Relaxed structures from a DFT study of interstitial H in amorphous In-Ga-Zn oxide (In:Ga:Zn = 4:2:3)

They can include metastable forms and reference structures, such as a clean host or a free molecule. Learned potentials proposed many of the starting structures, and made any amorphous part.

A periodic cell (Ga16HIn32O96Zn24, charge +1), relaxed in r2SCAN:
169
Lattice="12.8314 0 0 0 12.8314 0 0 0 12.8314" pbc="T T T"
O 11.708 1.502 0.089
O 4.815 2.7 0.111
Zn 7.304 9.435 0.185
In 6.783 1.781 0.309
O 5.459 10.313 0.295
O 0.718 12.209 0.291
O 12.371 4.506 0.358
O 2.19 9.296 0.419
O 9.598 12.526 0.463
Zn 4.09 8.968 0.572
O 8.689 2.726 0.697
Zn 0.593 1.238 0.836
O 6.323 5.618 0.756
Zn 8.382 6.128 0.799
O 1.961 6.485 1.038
In 1.748 4.37 1.111
In 3.753 1.07 1.209
O 1.998 2.313 1.181
O 7.869 7.912 1.21
O 11.761 7.127 1.447
O 5.824 0.415 1.5
Zn 5.244 4.131 1.459
In 10.273 1.564 1.62
In 1.687 10.876 1.648
Zn 11.356 9.102 1.67
O 7.702 10.634 1.763
O 9.127 5.065 2.217
O 4.692 7.888 2.209
O 3.55 11.715 2.178
In 11.329 5.039 2.323
Zn 6.409 7.039 2.277
In 5.739 11.246 2.255
O 6.528 3.026 2.416
Zn 3.497 6.404 2.356
In 9.384 11.606 2.396
O 11.263 12.683 2.439
O 3.607 4.487 2.461
O 0.332 9.441 2.59
Ga 8.302 3.367 2.74
In 0.788 7.354 2.694
O 11.151 3.029 2.887
Zn 8.104 8.93 2.937
O 0.582 5.164 2.988
O 10.02 9.619 3.011
O 3.93 1.478 3.328
O 8.825 1.556 3.269
Zn 5.919 1.39 3.482
O 1.148 11.934 3.466
O 6.167 9.63 3.735
O 7.678 7.113 3.829
O 2.616 7.33 3.92
Ga 12.329 12.642 3.883
Zn 3.544 3.225 4.039
O 10.842 6.249 4.011
Ga 9.042 5.92 4.145
In 4.399 8.566 4.207
O 5.575 12.31 4.172
In 3.375 12.376 4.227
O 1.68 2.81 4.426
O 8.648 11.755 4.37
O 8.783 4.067 4.469
Ga 0.759 4.356 4.619
In 0.636 10.066 4.636
O 0.162 7.885 4.842
O 2.995 10.148 4.785
In 10.576 2.733 4.93
Zn 10.005 10.136 4.978
O 11.666 11.281 5.008
Ga 8.284 0.655 5.088
O 12.337 1.175 5.128
O 6.9 2.002 5.221
O 5.338 7.038 5.256
In 6.781 10.906 5.339
O 12.029 4.096 5.566
Ga 1.229 1.604 5.73
O 2.174 0.067 5.862
O 4.294 3.519 5.886
Zn 5.078 5.292 5.912
In 11.312 7.012 5.909
O 9.811 1.116 6.017
O 1.683 5.177 6.025
In 1.819 7.216 5.952
O 8.221 9.406 6.013
Zn 7.733 3.599 6.051
O 9.165 6.614 6.067
In 7.177 7.481 6.166
O 11.002 9.029 6.539
Zn 11.225 12.668 6.457
Ga 3.353 9.982 6.638
O 5.19 10.374 6.581
O 7.374 12.579 6.569
Zn 5.623 1.954 6.688
O 6.88 5.19 6.739
O 1.04 10.247 6.691
O 3.374 8.151 6.901
O 9.485 3.546 7.028
O 4.427 0.667 7.389
O 1.305 2.509 7.371
In 2.875 4.058 7.481
In 12.514 4.014 7.586
Zn 9.37 5.413 7.555
O 0.507 7.72 7.646
Ga 12.535 9.376 7.605
Zn 9.402 9.483 7.609
Zn 1.662 12.029 7.572
O 11.384 5.849 7.802
O 10.063 11.54 7.831
O 4.363 5.518 7.876
O 12.575 12.663 7.928
Ga 8.376 12.249 8.063
O 6.139 7.799 8.244
O 3.168 10.901 8.22
Ga 4.335 7.325 8.314
In 5.241 11.667 8.254
O 6.428 2.688 8.445
O 11.707 2.411 8.639
In 9.625 2.48 8.745
In 6.309 4.766 8.774
O 1.263 4.904 8.808
O 7.204 11.074 8.81
Ga 3.737 1.304 8.975
O 2.097 0.466 9.249
O 8.417 0.875 9.214
Ga 0.322 1.296 9.154
O 8.408 5.121 9.209
O 8.932 8.582 9.222
O 11.846 9.882 9.23
Ga 11.494 11.719 9.227
In 0.066 6.602 9.275
O 3.564 3.08 9.424
O 3.213 7.683 9.734
In 6.889 9.209 9.778
Zn 3.179 9.629 9.829
O 5.161 0.474 9.891
Ga 6.78 1.508 9.95
H 10.944 5.002 10.166
O 5.038 10.325 10.155
Zn 1.889 3.806 10.308
In 8.822 6.72 10.413
O 11.845 5.066 10.514
O 12.545 12.74 10.504
O 5.444 5.157 10.649
O 1.637 10.363 10.646
O 0.756 2.355 10.705
O 10.247 11.616 10.679
O 10.004 2.895 10.777
In 10.22 9.497 10.829
O 10.658 7.491 11.046
O 7.106 2.861 11.237
O 0.635 7.337 11.209
O 7.083 7.55 11.187
In 1.749 12.327 11.158
Zn 4.412 3.687 11.335
O 8.195 10.058 11.459
O 6.975 0.221 11.642
In 11.9 3.107 11.579
In 5.224 11.83 11.635
In 2.621 6.785 11.676
Zn 8.54 11.978 11.677
Ga 8.69 3.602 11.82
O 2.634 4.663 11.871
Ga 5.855 6.41 11.928
Zn 0.678 9.332 11.925
O 9.151 5.351 12.065
O 3.467 12.801 12.226
In 11.877 6.424 12.328
O 4.412 7.412 12.329
In 11.504 12.139 12.383
O 11.664 9.894 12.617

A periodic cell (Ga16HIn32O96Zn24, charge +1), relaxed in HSE06:
169
Lattice="12.8314 0 0 0 12.8314 0 0 0 12.8314" pbc="T T T"
O 11.699 1.514 0.083
O 4.827 2.701 0.106
Zn 7.297 9.438 0.188
In 6.777 1.767 0.295
O 5.447 10.322 0.3
O 0.724 12.216 0.299
O 12.36 4.529 0.352
O 2.183 9.32 0.432
O 9.621 12.514 0.469
Zn 4.081 8.966 0.57
O 8.677 2.698 0.676
Zn 0.59 1.253 0.817
O 6.303 5.634 0.76
Zn 8.361 6.111 0.817
O 1.94 6.48 1.033
In 1.757 4.376 1.106
In 3.758 1.08 1.203
O 2.003 2.326 1.153
O 7.859 7.911 1.215
O 5.817 0.422 1.497
Zn 5.254 4.124 1.459
O 11.775 7.124 1.457
In 10.267 1.559 1.608
Zn 11.371 9.102 1.677
In 1.681 10.881 1.662
O 7.695 10.65 1.762
O 9.131 5.047 2.223
O 4.683 7.891 2.218
O 3.54 11.719 2.184
In 11.329 5.042 2.323
Zn 3.474 6.416 2.348
Zn 6.402 7.049 2.281
In 5.738 11.255 2.251
O 6.537 3.031 2.425
O 3.608 4.499 2.446
In 9.38 11.604 2.394
O 11.246 12.691 2.454
O 0.344 9.426 2.609
In 0.785 7.346 2.706
Ga 8.307 3.359 2.752
O 11.149 3.031 2.857
Zn 8.105 8.932 2.927
O 0.574 5.165 2.989
O 10.016 9.63 3.002
O 3.93 1.475 3.316
O 8.838 1.563 3.26
Zn 5.921 1.39 3.478
O 1.134 11.906 3.475
O 6.16 9.639 3.733
O 7.688 7.101 3.83
O 2.607 7.339 3.924
Ga 12.32 12.62 3.886
Zn 3.539 3.225 4.021
O 10.841 6.23 4.019
Ga 9.043 5.906 4.155
In 4.401 8.564 4.201
O 5.571 12.304 4.163
In 3.386 12.372 4.218
O 1.678 2.819 4.404
O 8.639 11.762 4.354
O 8.806 4.054 4.478
Ga 0.763 4.361 4.619
In 0.633 10.057 4.642
O 3.009 10.139 4.791
In 10.598 2.714 4.885
O 0.159 7.878 4.859
Zn 9.995 10.139 4.975
O 11.66 11.269 5.013
Ga 8.291 0.653 5.093
O 12.356 1.156 5.118
O 6.908 1.992 5.229
O 5.347 7.059 5.261
In 6.781 10.908 5.332
O 12.039 4.053 5.557
Ga 1.243 1.608 5.705
O 2.196 0.077 5.843
O 4.287 3.531 5.875
Zn 5.09 5.302 5.922
In 11.304 7.008 5.902
O 9.832 1.128 5.985
O 1.686 5.192 6.014
In 1.818 7.224 5.955
O 8.221 9.404 6.011
Zn 7.76 3.588 6.066
O 9.165 6.608 6.071
In 7.185 7.479 6.159
O 11.003 9.007 6.55
Zn 11.236 12.671 6.463
Ga 3.383 9.978 6.632
O 5.205 10.396 6.586
O 7.403 12.562 6.558
Zn 5.602 1.975 6.684
O 6.883 5.186 6.735
O 1.019 10.248 6.684
O 3.371 8.151 6.904
O 9.478 3.541 7.078
O 1.331 2.528 7.327
O 4.438 0.664 7.407
In 2.878 4.062 7.465
In 12.522 3.981 7.568
Zn 9.39 5.412 7.572
Ga 12.535 9.362 7.607
Zn 9.405 9.468 7.614
Zn 1.662 12.03 7.552
O 0.536 7.727 7.669
O 11.422 5.833 7.77
O 10.063 11.545 7.841
O 4.365 5.515 7.878
O 12.576 12.649 7.948
Ga 8.374 12.239 8.066
O 6.138 7.818 8.235
O 3.168 10.9 8.202
Ga 4.344 7.323 8.307
In 5.235 11.669 8.261
O 6.408 2.705 8.443
O 11.725 2.386 8.624
In 9.658 2.449 8.752
In 6.323 4.775 8.77
O 1.26 4.875 8.795
O 7.193 11.079 8.807
Ga 3.734 1.301 8.98
O 8.408 0.882 9.195
Ga 0.305 1.264 9.2
O 8.387 5.2 9.207
In 0.101 6.566 9.25
O 8.936 8.591 9.245
O 11.838 9.866 9.229
Ga 11.496 11.696 9.233
O 2.091 0.475 9.27
O 3.555 3.074 9.418
O 3.235 7.678 9.735
In 6.889 9.22 9.771
Zn 3.184 9.627 9.814
O 5.162 0.48 9.894
Ga 6.771 1.514 9.926
H 10.937 5.035 10.173
O 5.04 10.342 10.153
Zn 1.888 3.777 10.298
O 11.834 5.106 10.517
In 8.79 6.743 10.457
O 12.558 12.713 10.519
O 5.465 5.157 10.649
O 0.715 2.366 10.718
O 1.657 10.365 10.653
O 10.26 11.611 10.689
O 10.012 2.93 10.764
In 10.21 9.503 10.846
O 7.105 2.836 11.225
O 0.636 7.33 11.186
O 10.582 7.514 11.172
O 7.045 7.578 11.19
In 1.763 12.312 11.17
Zn 4.415 3.694 11.325
O 8.193 10.06 11.462
O 6.968 0.204 11.65
In 11.886 3.14 11.599
In 5.226 11.83 11.636
In 2.616 6.77 11.655
Zn 8.543 11.973 11.697
Ga 8.674 3.587 11.811
O 2.624 4.665 11.856
Ga 5.84 6.418 11.93
Zn 0.688 9.341 11.928
O 9.076 5.337 12.062
O 3.474 12.802 12.227
In 11.902 6.453 12.335
O 4.382 7.393 12.341
In 11.514 12.135 12.387
O 11.678 9.911 12.625

A periodic cell (Ga16HIn32O96Zn24, charge -1), relaxed in r2SCAN:
169
Lattice="12.8314 0 0 0 12.8314 0 0 0 12.8314" pbc="T T T"
O 4.786 2.588 0.143
Zn 0.655 1.526 0.177
Zn 7.276 9.339 0.161
O 0.744 12.319 0.239
O 12.632 4.505 0.268
O 5.426 10.237 0.323
In 6.738 1.666 0.356
O 9.57 12.583 0.438
Zn 4.066 8.857 0.629
O 8.566 2.759 0.754
H 10.346 5.508 0.763
O 5.76 5.648 0.831
O 2.106 9.158 0.763
Zn 8.862 6.238 0.851
O 2.259 6.419 0.933
O 2.012 2.281 1.125
In 1.846 4.349 1.095
In 3.69 0.987 1.232
O 7.906 7.848 1.212
O 12.138 7.294 1.379
O 5.747 0.271 1.45
In 10.293 1.657 1.505
Zn 5.194 3.969 1.52
Zn 11.395 9.113 1.72
In 1.599 10.994 1.667
O 7.683 10.602 1.754
In 11.557 5.183 2.224
O 4.842 7.881 2.228
O 3.506 11.69 2.197
Zn 3.767 6.309 2.265
Zn 6.571 6.781 2.263
In 5.697 11.166 2.278
O 8.224 5.185 2.402
In 1.171 7.619 2.358
In 9.351 11.646 2.359
O 11.228 12.739 2.38
O 6.427 2.819 2.47
O 3.594 4.418 2.563
O 11.055 3.208 2.723
O 0.29 9.582 2.676
Ga 8.165 3.339 2.797
Zn 8.08 8.946 2.907
O 0.709 5.23 2.954
O 10.016 9.666 2.99
O 8.885 1.576 3.25
O 3.867 1.418 3.355
O 1.135 11.993 3.525
Zn 5.845 1.304 3.565
O 10.701 6.287 3.805
O 6.142 9.671 3.806
Ga 12.286 12.656 3.825
O 7.691 7.29 3.941
O 2.661 7.364 3.857
Zn 3.54 3.169 4.09
Ga 8.922 5.892 4.09
In 4.435 8.511 4.209
O 5.537 12.295 4.208
O 8.615 11.789 4.336
In 3.321 12.348 4.26
O 1.67 2.82 4.461
O 8.872 4.015 4.505
Ga 0.819 4.416 4.582
In 0.582 10.09 4.697
In 10.631 2.738 4.763
O 2.99 10.169 4.819
O 0.158 7.917 4.877
O 12.307 1.21 5.044
Zn 9.964 10.153 4.97
O 11.605 11.327 4.994
Ga 8.314 0.69 5.066
O 6.941 2.028 5.242
O 5.351 6.96 5.258
In 6.796 10.941 5.377
O 12.046 4.135 5.48
Ga 1.173 1.604 5.725
In 11.277 7.002 5.734
O 2.151 0.095 5.914
O 4.29 3.446 5.928
Zn 5.111 5.21 5.906
In 1.814 7.241 5.913
O 9.838 1.185 5.961
O 1.76 5.202 5.99
O 9.175 6.577 6.031
O 8.269 9.456 6.048
Zn 7.883 3.568 6.129
In 7.204 7.497 6.128
Zn 11.191 12.701 6.443
O 11.021 8.982 6.559
Ga 3.395 9.997 6.643
O 5.227 10.379 6.634
O 7.43 12.612 6.578
Zn 5.66 1.96 6.708
O 6.909 5.122 6.727
O 0.959 10.286 6.739
O 3.433 8.156 6.797
O 9.645 3.58 7.137
O 4.478 0.625 7.37
O 1.149 2.484 7.374
In 2.825 4.044 7.472
In 12.353 3.955 7.559
Zn 9.457 5.484 7.588
O 11.456 5.901 7.648
Ga 12.541 9.28 7.649
Zn 9.448 9.462 7.645
Zn 1.616 12.021 7.58
O 4.378 5.488 7.839
O 0.675 7.732 7.767
O 10.076 11.537 7.829
O 12.514 12.743 7.937
Ga 8.409 12.283 8.084
Ga 4.393 7.306 8.2
O 6.197 7.806 8.165
O 3.143 10.874 8.239
In 5.255 11.645 8.306
O 6.508 2.676 8.453
O 1.221 4.759 8.813
In 6.313 4.769 8.764
O 7.253 11.078 8.812
Ga 3.736 1.267 8.926
In 9.51 2.659 8.926
O 11.678 2.531 8.984
O 2.083 0.454 9.237
Ga 0.299 1.293 9.222
O 8.418 5.15 9.178
Ga 11.484 11.69 9.219
O 8.444 0.893 9.264
O 3.558 3.041 9.312
In 0.097 6.483 9.259
O 9.039 8.549 9.278
O 11.861 9.857 9.268
O 3.251 7.625 9.598
In 6.939 9.206 9.762
Zn 3.249 9.539 9.816
O 5.134 0.444 9.888
Ga 6.751 1.453 9.963
O 5.075 10.322 10.132
Zn 1.951 3.697 10.321
O 11.711 5.311 10.524
In 8.83 6.678 10.489
O 12.6 12.659 10.485
O 5.444 5.199 10.623
O 10.266 11.613 10.69
O 0.78 2.293 10.872
O 9.804 3.058 10.931
In 10.225 9.487 10.94
O 1.847 10.244 10.87
In 1.791 12.242 11.124
O 0.748 7.384 11.192
O 7.062 7.635 11.152
O 6.919 2.79 11.263
In 11.826 3.349 11.341
Zn 4.571 3.697 11.42
In 2.764 6.697 11.539
O 8.188 10.082 11.484
O 6.957 0.171 11.632
O 10.324 7.547 11.648
In 5.229 11.76 11.688
Zn 8.552 11.981 11.655
O 2.76 4.6 11.803
Ga 8.416 3.66 11.914
Ga 5.936 6.412 11.963
Zn 0.727 9.257 12.041
O 8.153 5.42 12.078
O 4.483 7.586 12.098
O 3.475 12.743 12.216
In 12.002 6.445 12.288
In 11.518 12.195 12.394
O 11.619 1.613 12.707
O 11.731 9.969 12.65

A periodic cell (Ga16HIn32O96Zn24, charge -1), relaxed in HSE06:
169
Lattice="12.8314 0 0 0 12.8314 0 0 0 12.8314" pbc="T T T"
O 4.8 2.612 0.111
Zn 7.281 9.357 0.176
In 6.735 1.686 0.326
O 12.632 4.501 0.297
O 5.417 10.251 0.332
O 0.736 12.302 0.271
Zn 0.611 1.472 0.382
O 9.598 12.555 0.452
Zn 4.068 8.852 0.643
O 8.577 2.726 0.716
O 5.881 5.65 0.79
H 10.389 5.564 0.796
O 2.101 9.167 0.778
Zn 8.808 6.203 0.858
O 2.249 6.417 0.941
O 2.039 2.3 1.115
In 1.842 4.36 1.088
In 3.717 1.011 1.22
O 7.918 7.86 1.218
O 5.757 0.3 1.45
O 12.146 7.31 1.372
In 10.266 1.642 1.53
Zn 5.213 4.01 1.477
Zn 11.401 9.125 1.719
In 1.608 10.989 1.69
O 7.681 10.618 1.762
In 11.548 5.174 2.245
O 4.815 7.849 2.244
O 3.504 11.698 2.196
Zn 6.555 6.819 2.253
In 1.169 7.647 2.321
In 5.704 11.19 2.271
O 6.427 2.847 2.45
O 8.28 5.155 2.417
Zn 3.689 6.314 2.357
In 9.352 11.64 2.368
O 11.208 12.753 2.426
O 3.611 4.417 2.537
O 11.043 3.194 2.737
O 0.295 9.581 2.694
Ga 8.161 3.329 2.814
O 0.699 5.216 2.948
Zn 8.087 8.943 2.912
O 10.014 9.673 2.991
O 8.848 1.566 3.234
O 3.873 1.411 3.34
Zn 5.854 1.311 3.536
O 1.127 11.982 3.53
O 10.714 6.263 3.841
O 6.123 9.679 3.789
O 7.689 7.266 3.937
O 2.627 7.392 3.854
Ga 12.284 12.649 3.85
Zn 3.541 3.164 4.065
Ga 8.929 5.877 4.103
In 4.425 8.527 4.205
In 3.334 12.345 4.246
O 5.537 12.292 4.191
O 8.609 11.785 4.33
O 1.67 2.819 4.419
O 8.872 3.999 4.521
Ga 0.825 4.411 4.575
In 0.58 10.086 4.708
In 10.637 2.742 4.772
O 2.996 10.165 4.82
O 0.142 7.935 4.933
Zn 9.958 10.167 4.972
O 11.611 11.319 5.011
Ga 8.312 0.683 5.065
O 12.33 1.199 5.066
O 6.927 2.007 5.239
O 5.338 6.998 5.266
In 6.782 10.938 5.364
O 12.067 4.098 5.486
Ga 1.206 1.611 5.7
In 11.262 7.008 5.756
O 2.172 0.093 5.892
O 9.851 1.18 5.926
O 4.283 3.466 5.909
Zn 5.106 5.236 5.913
In 1.793 7.244 5.932
O 1.77 5.211 5.969
O 9.169 6.574 6.039
O 8.248 9.448 6.035
Zn 7.857 3.556 6.131
In 7.201 7.49 6.122
Zn 11.206 12.71 6.457
O 11.004 8.977 6.574
Ga 3.398 9.992 6.641
O 5.217 10.404 6.627
O 7.442 12.591 6.56
Zn 5.622 1.973 6.697
O 6.896 5.132 6.714
O 0.956 10.276 6.74
O 3.403 8.155 6.812
O 9.574 3.551 7.157
O 1.237 2.517 7.322
O 4.468 0.625 7.393
In 12.429 3.953 7.541
In 2.846 4.052 7.462
Zn 9.464 5.453 7.588
O 11.465 5.864 7.638
Ga 12.533 9.277 7.648
Zn 9.426 9.461 7.638
Zn 1.624 12.024 7.567
O 4.378 5.494 7.844
O 0.648 7.724 7.794
O 10.07 11.551 7.837
O 12.528 12.717 7.959
Ga 8.392 12.265 8.077
Ga 4.385 7.312 8.205
O 6.178 7.83 8.16
O 3.143 10.872 8.231
In 5.239 11.646 8.309
O 6.448 2.691 8.442
O 11.71 2.478 8.849
O 1.237 4.784 8.783
In 6.331 4.778 8.755
O 7.228 11.073 8.802
Ga 3.73 1.271 8.945
In 9.597 2.57 8.896
O 8.42 0.895 9.226
O 8.388 5.226 9.161
Ga 11.482 11.68 9.223
O 2.08 0.457 9.262
Ga 0.289 1.266 9.253
O 3.55 3.042 9.338
In 0.078 6.469 9.269
O 9.008 8.578 9.28
O 11.854 9.857 9.264
O 3.263 7.638 9.613
In 6.925 9.209 9.763
Zn 3.236 9.555 9.822
O 5.139 0.45 9.891
Ga 6.744 1.472 9.929
O 5.074 10.336 10.141
Zn 1.917 3.708 10.299
In 8.815 6.705 10.486
O 12.596 12.647 10.508
O 5.462 5.188 10.614
O 11.779 5.273 10.557
O 10.264 11.614 10.691
O 0.738 2.312 10.833
O 9.876 3.01 10.888
In 10.213 9.498 10.923
O 1.857 10.274 10.9
O 6.972 2.774 11.237
O 0.736 7.383 11.202
O 7.048 7.63 11.156
In 1.788 12.262 11.155
In 11.852 3.344 11.423
Zn 4.521 3.696 11.363
In 2.734 6.704 11.537
O 8.186 10.075 11.486
O 6.949 0.16 11.644
O 10.375 7.555 11.554
In 5.228 11.766 11.688
Zn 8.545 11.973 11.685
O 2.73 4.619 11.783
Ga 8.482 3.619 11.869
Ga 5.895 6.425 11.939
O 8.312 5.38 12.041
Zn 0.717 9.265 12.033
O 4.446 7.569 12.115
O 3.481 12.752 12.223
In 11.989 6.443 12.299
In 11.516 12.182 12.389
O 11.723 9.981 12.648
O 11.626 1.601 12.765

A periodic cell (Ga16HIn32O96Zn24, charge -1), relaxed in r2SCAN:
169
Lattice="12.8314 0 0 0 12.8314 0 0 0 12.8314" pbc="T T T"
O 11.908 9.993 0.019
O 11.676 1.532 0.073
O 4.798 2.724 0.083
Zn 7.255 9.477 0.176
In 6.764 1.84 0.305
O 0.785 12.318 0.274
O 5.359 10.296 0.39
O 9.591 12.54 0.448
O 12.389 4.425 0.483
O 2.199 9.311 0.517
Zn 4.059 8.907 0.625
Zn 0.605 1.379 0.694
O 8.686 2.757 0.708
O 6.358 5.61 0.696
Zn 8.418 6.184 0.794
O 1.997 6.476 1.045
In 1.753 4.376 1.106
In 3.77 1.037 1.17
O 2.056 2.329 1.153
O 7.791 7.941 1.183
Zn 5.23 4.156 1.418
O 11.792 7.103 1.396
O 5.856 0.448 1.521
In 10.263 1.566 1.621
In 1.644 10.927 1.645
Zn 11.377 9.059 1.763
O 7.668 10.653 1.758
O 9.119 5.088 2.213
O 4.687 7.832 2.233
O 3.508 11.793 2.171
In 11.341 5.026 2.323
Zn 6.393 6.994 2.252
In 5.696 11.269 2.26
O 6.517 3.078 2.402
Zn 3.48 6.371 2.416
In 9.353 11.613 2.375
O 3.62 4.471 2.476
O 11.229 12.682 2.456
O 0.339 9.43 2.624
Ga 8.303 3.37 2.721
In 0.809 7.343 2.683
O 11.081 3.025 2.935
Zn 8.036 8.947 2.932
O 0.591 5.165 3.012
O 9.976 9.608 3.002
O 8.742 1.517 3.216
O 3.937 1.489 3.317
Zn 5.921 1.41 3.453
O 1.109 11.953 3.462
O 6.137 9.634 3.724
O 7.661 7.094 3.798
O 2.606 7.346 3.937
Ga 12.301 12.667 3.901
O 10.835 6.243 3.996
Zn 3.542 3.215 4.051
Ga 9.035 5.909 4.117
In 4.384 8.559 4.219
O 5.552 12.317 4.17
In 3.352 12.408 4.221
O 1.667 2.78 4.393
O 8.632 11.741 4.358
O 8.776 4.053 4.458
Ga 0.787 4.349 4.633
In 0.633 10.066 4.612
O 2.975 10.167 4.724
O 0.142 7.856 4.833
Zn 10.032 10.13 4.917
Ga 8.275 0.661 5.036
In 10.588 2.764 4.997
O 11.667 11.297 5.027
O 12.324 1.19 5.155
O 6.876 2.006 5.201
O 5.326 7.012 5.248
In 6.746 10.918 5.333
O 12.064 4.122 5.607
Ga 1.224 1.613 5.738
O 2.129 0.048 5.857
O 4.297 3.492 5.901
O 1.819 5.162 5.94
Zn 5.065 5.266 5.91
In 11.301 6.979 5.913
O 8.162 9.384 5.92
O 9.806 1.088 5.971
Zn 7.705 3.587 6.029
O 9.144 6.583 6.035
In 1.779 7.195 5.974
In 7.175 7.455 6.125
O 10.96 9.029 6.455
O 5.114 10.396 6.526
O 7.355 12.616 6.532
Zn 11.216 12.669 6.508
Ga 3.27 10 6.591
O 1.062 10.18 6.645
Zn 5.602 1.947 6.684
O 6.878 5.176 6.743
O 3.361 8.162 6.856
O 9.459 3.504 7.014
O 1.305 2.53 7.348
O 4.377 0.68 7.378
In 2.867 4.06 7.511
Zn 9.327 5.385 7.54
Ga 12.519 9.328 7.527
Zn 9.328 9.641 7.457
O 0.408 7.629 7.618
Zn 1.59 12.028 7.579
In 12.508 4.011 7.656
O 11.295 5.801 7.789
O 4.38 5.52 7.863
O 10.014 11.541 7.871
Ga 8.321 12.274 8.044
O 12.53 12.585 7.979
Ga 4.353 7.338 8.246
O 6.163 7.814 8.186
O 3.098 10.915 8.173
In 5.186 11.656 8.22
O 6.421 2.685 8.448
O 11.685 2.367 8.646
O 7.199 10.936 8.579
O 1.272 4.971 8.721
In 9.597 2.519 8.786
In 6.303 4.76 8.791
Ga 3.712 1.294 8.993
O 9.035 8.474 9.01
O 11.846 9.758 9.131
O 8.403 0.861 9.224
Ga 0.232 1.198 9.24
O 8.397 5.083 9.217
O 2.063 0.45 9.267
H 9.938 8.679 9.328
Ga 11.422 11.521 9.32
In 12.65 6.643 9.35
O 3.5 3.064 9.452
O 3.28 7.702 9.683
In 6.81 9.201 9.743
O 5.186 0.44 9.838
Zn 3.121 9.634 9.769
Ga 6.766 1.532 9.979
O 4.96 10.327 10.032
Zn 1.668 3.887 10.296
In 8.986 6.643 10.416
O 12.471 12.64 10.52
O 5.377 5.179 10.627
O 12.235 5.007 10.652
O 10.919 7.419 10.734
O 1.646 10.376 10.671
O 0.729 2.28 10.752
O 9.957 2.816 10.814
O 10.226 11.319 10.831
O 7.177 7.495 11.06
O 7.095 2.957 11.219
O 0.746 7.418 11.24
In 1.82 12.326 11.182
Zn 4.32 3.68 11.286
O 7.424 10.438 11.382
O 6.998 0.351 11.629
In 11.858 3.175 11.55
In 2.694 6.754 11.572
In 5.396 11.708 11.598
Zn 8.555 12.034 11.615
Ga 8.692 3.631 11.83
O 2.594 4.655 11.834
In 10.125 9.295 11.788
Ga 5.906 6.422 11.874
Zn 0.769 9.294 11.967
O 9.238 5.361 12.103
O 3.602 12.754 12.174
In 12.024 6.337 12.284
O 4.462 7.436 12.277
In 11.534 12.154 12.421
